Relaxed surfaces of Ag2SnSe2S (Cmc21)

Miller indices refer to the conventional cell with roughly a = 12.8 Å, b = 7.4 Å, c = 6.9 Å. A slab's termination, or an adsorbate's site, needn't be the most stable one. Unless it was free, the lattice is the bulk crystal's, which may come from another functional.

A (100) slab (8 Ag, 4 S, 8 Se and 4 Sn atoms), relaxed in r2SCAN+rVV10:
24
Lattice="6.8262 0 0 0 7.3245 0 0 0 24.8903" pbc="T T F"
Se 0.831 1.392 7.159
Se 4.244 5.932 7.159
Ag 3.191 0.803 8.046
Ag 6.604 6.521 8.046
Sn 0.181 2.446 9.308
S 4.489 2.562 9.325
S 1.076 4.762 9.325
Sn 3.594 4.878 9.308
Ag 3.45 1.164 11.182
Ag 0.037 6.16 11.182
Se 0.849 1.317 11.436
Se 4.262 6.008 11.436
Se 4.262 2.345 13.454
Se 0.849 4.979 13.454
Ag 0.037 2.498 13.708
Ag 3.45 4.827 13.708
S 1.076 1.1 15.565
Sn 3.594 1.216 15.583
Sn 0.181 6.109 15.583
S 4.489 6.225 15.565
Ag 6.604 2.859 16.844
Ag 3.191 4.465 16.844
Se 4.244 2.27 17.732
Se 0.831 5.054 17.732
